Relaxed surfaces of Mg3Au (P63/mmc)

Miller indices refer to the conventional cell with roughly a = 4.7 Å, c = 8.5 Å. A slab's termination, or an adsorbate's site, needn't be the most stable one. Unless it was free, the lattice is the bulk crystal's, which may come from another functional.

A (10-12) slab (6 Au and 18 Mg atoms), relaxed in RPBE with the first 14 atoms held:
24
Lattice="4.7677 0 0 0 11.9291 0 0 0 22.2659" pbc="T T F"
Mg 2.384 4.537 6.105
Au 0 2.784 6.268
Mg 2.384 1.527 6.642
Mg 0 7.86 6.867
Mg 0 11.575 6.853
Mg 2.384 9.685 6.957
Mg 0 4.958 7.86
Au 2.384 6.799 7.864
Mg 0 1.926 8.93
Au 2.384 11.825 8.89
Mg 2.384 8.842 9.843
Mg 2.384 4.907 9.883
Mg 0 6.937 9.923
Mg 0 10.872 9.883
Mg 2.384 1.931 10.882
Au 0 3.976 10.863
Au 0 8.984 11.902
Mg 2.384 10.831 11.906
Mg 0 6.108 12.81
Mg 2.384 4.23 12.925
Mg 2.384 7.932 12.906
Mg 0 2.344 13.131
Au 2.384 1.071 13.513
Mg 0 11.255 13.658

A (10-12) slab with H added as an adsorbate (12 Au, 1 H and 36 Mg atoms), relaxed in RPBE with the first 28 atoms held:
49
Lattice="9.5355 0 0 0 11.9291 0 0 0 22.2659" pbc="T T F"
Mg 2.384 4.537 6.105
Mg 7.152 4.537 6.105
Au 0 2.784 6.268
Au 4.768 2.784 6.268
Mg 2.384 1.527 6.642
Mg 7.152 1.527 6.642
Mg 0 7.86 6.867
Mg 4.768 7.86 6.867
Mg 0 11.575 6.853
Mg 4.768 11.575 6.853
Mg 2.384 9.685 6.957
Mg 7.152 9.685 6.957
Mg 0 4.958 7.86
Mg 4.768 4.958 7.86
Au 2.384 6.799 7.864
Au 7.152 6.799 7.864
Mg 0 1.926 8.93
Mg 4.768 1.926 8.93
Au 2.384 11.825 8.89
Au 7.152 11.825 8.89
Mg 2.384 8.842 9.843
Mg 7.152 8.842 9.843
Mg 2.384 4.907 9.883
Mg 7.152 4.907 9.883
Mg 0 6.937 9.923
Mg 4.768 6.937 9.923
Mg 0 10.872 9.883
Mg 4.768 10.872 9.883
Mg 2.42 1.9 10.882
Mg 7.134 1.955 10.854
Au 0.009 3.999 10.901
Au 4.761 4.003 10.915
Mg 7.169 10.928 11.807
Au 4.806 8.944 11.913
Au 0.053 8.963 11.885
Mg 2.391 10.792 11.947
Mg 5.061 6.141 12.76
Mg 9.457 6.166 12.803
Mg 2.432 7.853 12.824
Mg 2.382 4.239 12.872
Mg 0.061 2.223 13.031
Mg 7.261 4.095 13.019
Mg 7.226 8.203 13.084
Mg 4.778 2.374 13.182
Au 2.438 1.029 13.529
Au 7.169 1.085 13.515
H 1.813 6.062 13.56
Mg 4.837 11.224 13.641
Mg 9.496 11.156 13.676

A (10-12) slab with H added as an adsorbate (12 Au, 1 H and 36 Mg atoms), relaxed in RPBE with the first 28 atoms held:
49
Lattice="9.5355 0 0 0 11.9291 0 0 0 22.2659" pbc="T T F"
Mg 2.384 4.537 6.105
Mg 7.152 4.537 6.105
Au 0 2.784 6.268
Au 4.768 2.784 6.268
Mg 2.384 1.527 6.642
Mg 7.152 1.527 6.642
Mg 0 7.86 6.867
Mg 4.768 7.86 6.867
Mg 0 11.575 6.853
Mg 4.768 11.575 6.853
Mg 2.384 9.685 6.957
Mg 7.152 9.685 6.957
Mg 0 4.958 7.86
Mg 4.768 4.958 7.86
Au 2.384 6.799 7.864
Au 7.152 6.799 7.864
Mg 0 1.926 8.93
Mg 4.768 1.926 8.93
Au 2.384 11.825 8.89
Au 7.152 11.825 8.89
Mg 2.384 8.842 9.843
Mg 7.152 8.842 9.843
Mg 2.384 4.907 9.883
Mg 7.152 4.907 9.883
Mg 0 6.937 9.923
Mg 4.768 6.937 9.923
Mg 0 10.872 9.883
Mg 4.768 10.872 9.883
Mg 2.384 1.936 10.838
Mg 7.152 1.92 10.911
Au 0.008 4.005 10.915
Au 4.759 4.005 10.915
Mg 2.384 10.937 11.822
Au 4.775 8.955 11.903
Au 9.529 8.955 11.903
Mg 7.152 10.779 11.932
Mg 0.133 6.158 12.787
Mg 4.635 6.158 12.787
Mg 2.384 4.078 12.915
Mg 7.152 4.34 12.925
Mg 7.152 7.83 12.874
Mg 2.384 8.208 13.02
Mg 4.821 2.343 13.156
Mg 9.482 2.343 13.156
H 2.384 6.111 13.421
Au 7.152 0.989 13.544
Au 2.384 1.132 13.502
Mg 0.039 11.221 13.643
Mg 4.729 11.221 13.643

A (10-12) slab with H added as an adsorbate (12 Au, 1 H and 36 Mg atoms), relaxed in RPBE with the first 28 atoms held:
49
Lattice="9.5355 0 0 0 11.9291 0 0 0 22.2659" pbc="T T F"
Mg 2.384 4.537 6.105
Mg 7.152 4.537 6.105
Au 0 2.784 6.268
Au 4.768 2.784 6.268
Mg 2.384 1.527 6.642
Mg 7.152 1.527 6.642
Mg 0 7.86 6.867
Mg 4.768 7.86 6.867
Mg 0 11.575 6.853
Mg 4.768 11.575 6.853
Mg 2.384 9.685 6.957
Mg 7.152 9.685 6.957
Mg 0 4.958 7.86
Mg 4.768 4.958 7.86
Au 2.384 6.799 7.864
Au 7.152 6.799 7.864
Mg 0 1.926 8.93
Mg 4.768 1.926 8.93
Au 2.384 11.825 8.89
Au 7.152 11.825 8.89
Mg 2.384 8.842 9.843
Mg 7.152 8.842 9.843
Mg 2.384 4.907 9.883
Mg 7.152 4.907 9.883
Mg 0 6.937 9.923
Mg 4.768 6.937 9.923
Mg 0 10.872 9.883
Mg 4.768 10.872 9.883
Au 4.772 3.99 10.848
Au 9.531 3.99 10.848
Mg 2.384 1.939 10.858
Mg 7.152 1.924 10.883
Au 0.005 8.971 11.905
Au 4.763 8.971 11.905
Mg 7.152 10.796 11.917
Mg 2.384 10.881 11.867
Mg 0.074 6.095 12.804
Mg 4.694 6.095 12.804
Mg 7.152 4.298 12.917
Mg 7.152 7.832 12.853
Mg 2.384 4.108 12.979
Mg 2.384 8.007 12.956
Mg 4.814 2.303 13.053
Mg 9.489 2.303 13.053
Au 7.152 0.999 13.54
Au 2.384 1.143 13.549
Mg 4.784 11.189 13.691
Mg 9.519 11.189 13.691
H 2.384 11.38 14.111

A (10-12) slab with CO added as an adsorbate (12 Au, 1 C, 36 Mg and 1 O atoms), relaxed in RPBE with the first 28 atoms held:
50
Lattice="9.5355 0 0 0 11.9291 0 0 0 22.2659" pbc="T T F"
Mg 2.384 4.537 6.105
Mg 7.152 4.537 6.105
Au 0 2.784 6.268
Au 4.768 2.784 6.268
Mg 2.384 1.527 6.642
Mg 7.152 1.527 6.642
Mg 0 7.86 6.867
Mg 4.768 7.86 6.867
Mg 0 11.575 6.853
Mg 4.768 11.575 6.853
Mg 2.384 9.685 6.957
Mg 7.152 9.685 6.957
Mg 0 4.958 7.86
Mg 4.768 4.958 7.86
Au 2.384 6.799 7.864
Au 7.152 6.799 7.864
Mg 0 1.926 8.93
Mg 4.768 1.926 8.93
Au 2.384 11.825 8.89
Au 7.152 11.825 8.89
Mg 2.384 8.842 9.843
Mg 7.152 8.842 9.843
Mg 2.384 4.907 9.883
Mg 7.152 4.907 9.883
Mg 0 6.937 9.923
Mg 4.768 6.937 9.923
Mg 0 10.872 9.883
Mg 4.768 10.872 9.883
Au 4.768 3.982 10.842
Mg 2.416 1.925 10.872
Mg 7.119 1.924 10.873
Au 0 3.981 10.882
Au 4.767 8.961 11.883
Au 9.534 8.958 11.897
Mg 2.34 10.83 11.913
Mg 7.195 10.826 11.917
Mg 0.002 6.133 12.807
Mg 4.764 6.069 12.806
Mg 2.394 7.923 12.912
Mg 7.14 7.915 12.907
Mg 9.534 2.221 13.03
Mg 2.34 4.211 12.955
Mg 7.194 4.216 12.953
Mg 4.769 2.39 13.139
Au 2.407 1.063 13.52
Au 7.128 1.059 13.522
Mg 4.766 11.237 13.617
Mg 0 11.134 13.78
C 0.018 10.72 16.008
O 0.031 10.579 17.147

A (10-12) slab with CO added as an adsorbate (12 Au, 1 C, 36 Mg and 1 O atoms), relaxed in RPBE with the first 28 atoms held:
50
Lattice="9.5355 0 0 0 11.9291 0 0 0 22.2659" pbc="T T F"
Mg 2.384 4.537 6.105
Mg 7.152 4.537 6.105
Au 0 2.784 6.268
Au 4.768 2.784 6.268
Mg 2.384 1.527 6.642
Mg 7.152 1.527 6.642
Mg 0 7.86 6.867
Mg 4.768 7.86 6.867
Mg 0 11.575 6.853
Mg 4.768 11.575 6.853
Mg 2.384 9.685 6.957
Mg 7.152 9.685 6.957
Mg 0 4.958 7.86
Mg 4.768 4.958 7.86
Au 2.384 6.799 7.864
Au 7.152 6.799 7.864
Mg 0 1.926 8.93
Mg 4.768 1.926 8.93
Au 2.384 11.825 8.89
Au 7.152 11.825 8.89
Mg 2.384 8.842 9.843
Mg 7.152 8.842 9.843
Mg 2.384 4.907 9.883
Mg 7.152 4.907 9.883
Mg 0 6.937 9.923
Mg 4.768 6.937 9.923
Mg 0 10.872 9.883
Mg 4.768 10.872 9.883
Mg 2.39 1.962 10.831
Mg 7.138 1.898 10.895
Au 4.778 3.996 10.91
Au 9.519 3.973 10.912
Mg 2.376 10.985 11.768
Au 4.824 8.972 11.873
Au 9.528 8.971 11.857
Mg 7.168 10.754 11.941
Mg 0.271 6.17 12.814
Mg 7.189 7.766 12.819
Mg 7.163 4.339 12.877
Mg 4.599 6.178 12.853
Mg 4.839 2.226 13.037
Mg 9.45 2.201 13.05
Mg 2.346 3.973 13.037
Mg 2.399 8.363 13.109
Au 2.377 1.105 13.507
Au 7.14 0.901 13.572
C 2.341 6.221 13.655
Mg 0.069 11.134 13.684
Mg 4.702 11.152 13.666
O 3.2 5.428 14.281

A (11-20) slab (8 Au and 24 Mg atoms), relaxed in RPBE with the first 16 atoms held:
32
Lattice="8.2579 0 0 0 8.6087 0 0 0 21.4716" pbc="T T F"
Mg 1.376 0.659 9.544
Mg 4.129 2.152 9.544
Au 6.882 2.152 9.544
Mg 1.376 3.645 9.544
Mg 6.882 4.964 9.544
Au 1.376 6.457 9.544
Mg 4.129 6.457 9.544
Mg 6.882 7.949 9.544
Mg 5.505 0.659 11.928
Mg 0 2.152 11.928
Au 2.753 2.152 11.928
Mg 5.505 3.645 11.928
Mg 2.753 4.964 11.928
Mg 0 6.457 11.928
Au 5.505 6.457 11.928
Mg 2.753 7.949 11.928
Mg 5.508 0.632 7.081
Mg 0.104 2.152 7.063
Mg 5.508 3.673 7.081
Mg 2.75 4.936 7.081
Mg 8.153 6.457 7.063
Mg 2.75 7.977 7.081
Au 2.858 2.152 7.274
Au 5.4 6.457 7.274
Au 6.987 2.152 14.197
Au 1.271 6.457 14.197
Mg 1.379 0.632 14.391
Mg 4.233 2.152 14.409
Mg 1.379 3.673 14.391
Mg 6.879 4.936 14.391
Mg 4.024 6.457 14.409
Mg 6.879 7.977 14.391

A (11-20) slab with H added as an adsorbate (8 Au, 1 H and 24 Mg atoms), relaxed in RPBE with the first 16 atoms held:
33
Lattice="8.2579 0 0 0 8.6087 0 0 0 21.4716" pbc="T T F"
Mg 5.508 0.632 5.831
Mg 0.104 2.152 5.813
Mg 5.508 3.673 5.831
Mg 2.75 4.936 5.831
Mg 8.153 6.457 5.813
Mg 2.75 7.977 5.831
Au 2.858 2.152 6.024
Au 5.4 6.457 6.024
Mg 1.376 0.659 8.294
Mg 4.129 2.152 8.294
Au 6.882 2.152 8.294
Mg 1.376 3.645 8.294
Mg 6.882 4.964 8.294
Au 1.376 6.457 8.294
Mg 4.129 6.457 8.294
Mg 6.882 7.949 8.294
Mg 0.092 2.152 10.632
Au 2.826 2.152 10.65
Mg 8.141 6.457 10.621
Mg 5.509 0.658 10.704
Mg 5.509 3.646 10.704
Mg 2.716 4.95 10.738
Au 5.38 6.457 10.733
Mg 2.716 7.963 10.738
Au 6.98 2.152 12.887
Au 1.206 6.457 12.923
Mg 4.213 2.152 13.13
Mg 1.353 0.647 13.185
Mg 1.353 3.658 13.185
Mg 6.85 4.935 13.156
Mg 3.952 6.457 13.205
Mg 6.85 7.978 13.156
H 2.434 2.152 14.1

A (11-20) slab with H added as an adsorbate (8 Au, 1 H and 24 Mg atoms), relaxed in RPBE with the first 16 atoms held:
33
Lattice="8.2579 0 0 0 8.6087 0 0 0 21.4716" pbc="T T F"
Mg 5.508 0.632 5.831
Mg 0.104 2.152 5.813
Mg 5.508 3.673 5.831
Mg 2.75 4.936 5.831
Mg 8.153 6.457 5.813
Mg 2.75 7.977 5.831
Au 2.858 2.152 6.024
Au 5.4 6.457 6.024
Mg 1.376 0.659 8.294
Mg 4.129 2.152 8.294
Au 6.882 2.152 8.294
Mg 1.376 3.645 8.294
Mg 6.882 4.964 8.294
Au 1.376 6.457 8.294
Mg 4.129 6.457 8.294
Mg 6.882 7.949 8.294
Mg 0.083 2.445 10.624
Mg 2.548 5.002 10.61
Mg 8.196 6.905 10.643
Mg 5.66 0.747 10.656
Au 2.839 2.173 10.712
Mg 5.381 3.706 10.69
Au 5.43 6.493 10.778
Mg 2.969 7.978 10.921
Au 1.347 6.365 12.815
Au 6.984 2.088 12.876
Mg 7.131 4.905 12.93
Mg 1.076 0.529 12.963
Mg 4.252 2.111 13.172
Mg 1.58 3.582 13.223
Mg 4.025 5.623 13.221
Mg 6.464 7.924 13.209
H 3.402 3.653 14.085

A (11-20) slab (8 Au and 24 Mg atoms), relaxed in RPBE with the first 16 atoms held:
32
Lattice="8.2579 0 0 0 8.6087 0 0 0 21.4716" pbc="T T F"
Mg 5.508 0.632 5.831
Mg 0.104 2.152 5.813
Mg 5.508 3.673 5.831
Mg 2.75 4.936 5.831
Mg 8.153 6.457 5.813
Mg 2.75 7.977 5.831
Au 2.858 2.152 6.024
Au 5.4 6.457 6.024
Mg 1.376 0.659 8.294
Mg 4.129 2.152 8.294
Au 6.882 2.152 8.294
Mg 1.376 3.645 8.294
Mg 6.882 4.964 8.294
Au 1.376 6.457 8.294
Mg 4.129 6.457 8.294
Mg 6.882 7.949 8.294
Mg 0.118 2.152 10.613
Mg 8.15 6.457 10.614
Mg 5.534 0.656 10.709
Au 2.882 2.152 10.746
Mg 5.534 3.648 10.709
Mg 2.733 4.96 10.703
Au 5.388 6.457 10.732
Mg 2.733 7.953 10.703
Au 7.056 2.152 12.897
Au 1.225 6.457 12.892
Mg 1.402 0.633 13.152
Mg 4.306 2.152 13.208
Mg 1.402 3.671 13.152
Mg 6.888 4.933 13.16
Mg 3.976 6.457 13.197
Mg 6.888 7.98 13.16

A (11-20) slab with CO added as an adsorbate (8 Au, 1 C, 24 Mg and 1 O atoms), relaxed in RPBE with the first 16 atoms held:
34
Lattice="8.2579 0 0 0 8.6087 0 0 0 21.4716" pbc="T T F"
Mg 5.508 0.632 5.831
Mg 0.104 2.152 5.813
Mg 5.508 3.673 5.831
Mg 2.75 4.936 5.831
Mg 8.153 6.457 5.813
Mg 2.75 7.977 5.831
Au 2.858 2.152 6.024
Au 5.4 6.457 6.024
Mg 1.376 0.659 8.294
Mg 4.129 2.152 8.294
Au 6.882 2.152 8.294
Mg 1.376 3.645 8.294
Mg 6.882 4.964 8.294
Au 1.376 6.457 8.294
Mg 4.129 6.457 8.294
Mg 6.882 7.949 8.294
Mg 0.075 1.85 10.621
Mg 8.185 6.125 10.619
Mg 2.51 7.925 10.642
Mg 5.349 0.578 10.665
Au 2.831 2.145 10.696
Mg 5.632 3.562 10.68
Mg 2.909 4.946 10.826
Au 5.432 6.387 10.775
Au 7.018 2.191 12.879
Au 1.254 6.49 12.868
Mg 7.029 8.023 12.908
Mg 1.23 3.69 13.032
Mg 3.976 7.013 13.14
Mg 4.262 2.126 13.156
Mg 6.687 4.96 13.169
Mg 1.477 0.665 13.266
C 5.771 5.417 15.161
O 5.473 5.557 16.271

A (11-20) slab with CO added as an adsorbate (8 Au, 1 C, 24 Mg and 1 O atoms), relaxed in RPBE with the first 16 atoms held:
34
Lattice="8.2579 0 0 0 8.6087 0 0 0 21.4716" pbc="T T F"
Mg 5.508 0.632 5.831
Mg 0.104 2.152 5.813
Mg 5.508 3.673 5.831
Mg 2.75 4.936 5.831
Mg 8.153 6.457 5.813
Mg 2.75 7.977 5.831
Au 2.858 2.152 6.024
Au 5.4 6.457 6.024
Mg 1.376 0.659 8.294
Mg 4.129 2.152 8.294
Au 6.882 2.152 8.294
Mg 1.376 3.645 8.294
Mg 6.882 4.964 8.294
Au 1.376 6.457 8.294
Mg 4.129 6.457 8.294
Mg 6.882 7.949 8.294
Mg 5.724 3.518 10.612
Au 5.429 6.336 10.623
Mg 8.152 6.37 10.64
Mg 2.614 7.875 10.638
Mg 0.06 1.623 10.665
Au 2.811 2.133 10.744
Mg 2.914 4.911 10.663
Mg 5.265 0.523 11.13
Mg 1.194 3.709 12.815
Au 7.027 2.339 12.872
Au 1.177 6.543 12.94
Mg 6.782 5.1 13.145
Mg 4.045 6.592 13.117
Mg 4.291 2.795 13.217
Mg 1.931 0.619 13.27
Mg 6.966 8.173 13.464
C 4.671 0.15 13.556
O 3.89 0.972 14.222

A (0001) slab (2 Au and 6 Mg atoms), relaxed in RPBE:
8
Lattice="4.7677 0 0 -2.3839 4.129 0 0 0 21.6101" pbc="T T F"
Mg 0 2.753 7.299
Au 2.384 1.376 8.54
Mg 0 0 8.74
Mg 0 2.753 10.24
Mg 2.384 1.376 11.37
Mg 0 0 12.87
Au 0 2.753 13.07
Mg 2.384 1.376 14.311

A (0001) slab with H added as an adsorbate (6 Au, 1 H and 18 Mg atoms), relaxed in RPBE with the first 12 atoms held:
25
Lattice="0 8.2579 0 -7.1516 4.129 0 0 0 21.6101" pbc="T T F"
Mg -4.768 2.753 6.049
Mg 0 2.753 6.049
Mg -2.384 6.882 6.049
Au -2.384 1.376 7.29
Au -4.768 5.505 7.29
Au 0 5.505 7.29
Mg 0 0 7.49
Mg -2.384 4.129 7.49
Mg -4.768 8.258 7.49
Mg -4.768 2.753 8.99
Mg 0 2.753 8.99
Mg -2.384 6.882 8.99
Mg -4.886 5.651 10.217
Mg -2.426 9.431 10.277
Mg -6.953 9.68 10.337
Mg -2.359 4.11 10.796
Au -2.319 6.831 11.745
Au -7.108 6.886 11.724
Au -4.624 2.711 11.759
Mg -7.106 4.115 12.048
Mg -4.721 8.222 12.156
Mg -2.227 2.004 13.12
Mg -4.115 5.215 13.107
H -5.382 3.572 13.195
Mg -0.77 5.002 13.191

A (0001) slab with H added as an adsorbate (6 Au, 1 H and 18 Mg atoms), relaxed in RPBE with the first 12 atoms held:
25
Lattice="0 8.2579 0 -7.1516 4.129 0 0 0 21.6101" pbc="T T F"
Mg -4.768 2.753 6.049
Mg 0 2.753 6.049
Mg -2.384 6.882 6.049
Au -2.384 1.376 7.29
Au -4.768 5.505 7.29
Au 0 5.505 7.29
Mg 0 0 7.49
Mg -2.384 4.129 7.49
Mg -4.768 8.258 7.49
Mg -4.768 2.753 8.99
Mg 0 2.753 8.99
Mg -2.384 6.882 8.99
Mg -4.728 5.527 10.098
Mg 0 5.484 10.124
Mg -2.424 9.656 10.098
Mg 0 0.068 11.501
Mg -2.385 4.183 11.615
Mg -4.767 8.312 11.615
Au -4.769 2.816 11.803
Au 0 2.866 11.799
Au -2.383 6.945 11.803
Mg -4.724 5.482 13.017
Mg 0 5.703 13.013
Mg -2.427 9.611 13.017
H 0 1.685 13.138

A (0001) slab (6 Au and 18 Mg atoms), relaxed in RPBE with the first 12 atoms held:
24
Lattice="0 8.2579 0 -7.1516 4.129 0 0 0 21.6101" pbc="T T F"
Mg -4.768 2.753 6.049
Mg 0 2.753 6.049
Mg -2.384 6.882 6.049
Au -2.384 1.376 7.29
Au -4.768 5.505 7.29
Au 0 5.505 7.29
Mg 0 0 7.49
Mg -2.384 4.129 7.49
Mg -4.768 8.258 7.49
Mg -4.768 2.753 8.99
Mg 0 2.753 8.99
Mg -2.384 6.882 8.99
Mg -2.57 1.484 10.342
Mg 0 5.291 10.342
Mg -4.582 5.613 10.342
Mg 0 0 10.778
Au 0 2.701 11.749
Au -4.812 2.778 11.749
Au -2.339 6.907 11.749
Mg -2.384 4.129 12.212
Mg -4.768 8.258 12.212
Mg -1.655 0.956 13.21
Mg -5.497 5.084 13.21
Mg 0 6.347 13.21

A (0001) slab with CO added as an adsorbate (6 Au, 1 C, 18 Mg and 1 O atoms), relaxed in RPBE with the first 12 atoms held:
26
Lattice="0 8.2579 0 -7.1516 4.129 0 0 0 21.6101" pbc="T T F"
Mg -4.768 2.753 6.049
Mg 0 2.753 6.049
Mg -2.384 6.882 6.049
Au -2.384 1.376 7.29
Au -4.768 5.505 7.29
Au 0 5.505 7.29
Mg 0 0 7.49
Mg -2.384 4.129 7.49
Mg -4.768 8.258 7.49
Mg -4.768 2.753 8.99
Mg 0 2.753 8.99
Mg -2.384 6.882 8.99
Mg -2.39 9.43 10.332
Mg -6.977 9.74 10.331
Mg -4.954 5.614 10.355
Mg -2.397 4.137 10.812
Au -4.732 2.791 11.749
Au -0.054 2.785 11.747
Au -2.399 6.832 11.748
Mg -4.775 8.273 12.205
Mg -0.017 8.257 12.202
Mg -2.397 2.21 13.21
Mg -4.082 5.109 13.247
Mg -0.729 5.101 13.209
C -4.842 5.597 15.298
O -5.165 5.821 16.381

A (0001) slab with CO added as an adsorbate (6 Au, 1 C, 18 Mg and 1 O atoms), relaxed in RPBE with the first 12 atoms held:
26
Lattice="0 8.2579 0 -7.1516 4.129 0 0 0 21.6101" pbc="T T F"
Mg -4.768 2.753 6.049
Mg 0 2.753 6.049
Mg -2.384 6.882 6.049
Au -2.384 1.376 7.29
Au -4.768 5.505 7.29
Au 0 5.505 7.29
Mg 0 0 7.49
Mg -2.384 4.129 7.49
Mg -4.768 8.258 7.49
Mg -4.768 2.753 8.99
Mg 0 2.753 8.99
Mg -2.384 6.882 8.99
Mg -2.472 9.665 10.109
Mg -4.712 5.574 10.176
Mg -7.126 9.547 10.176
Mg -0.02 8.254 11.279
Mg -2.371 4.124 11.647
Au -4.745 2.775 11.774
Au -7.131 6.887 11.808
Au -2.412 6.883 11.808
Mg -4.769 8.281 11.78
Mg -2.16 1.28 13.027
Mg -4.911 5.519 13.152
Mg -0.182 5.634 13.197
C -5.879 11.335 13.784
O -5.549 4.014 14.523
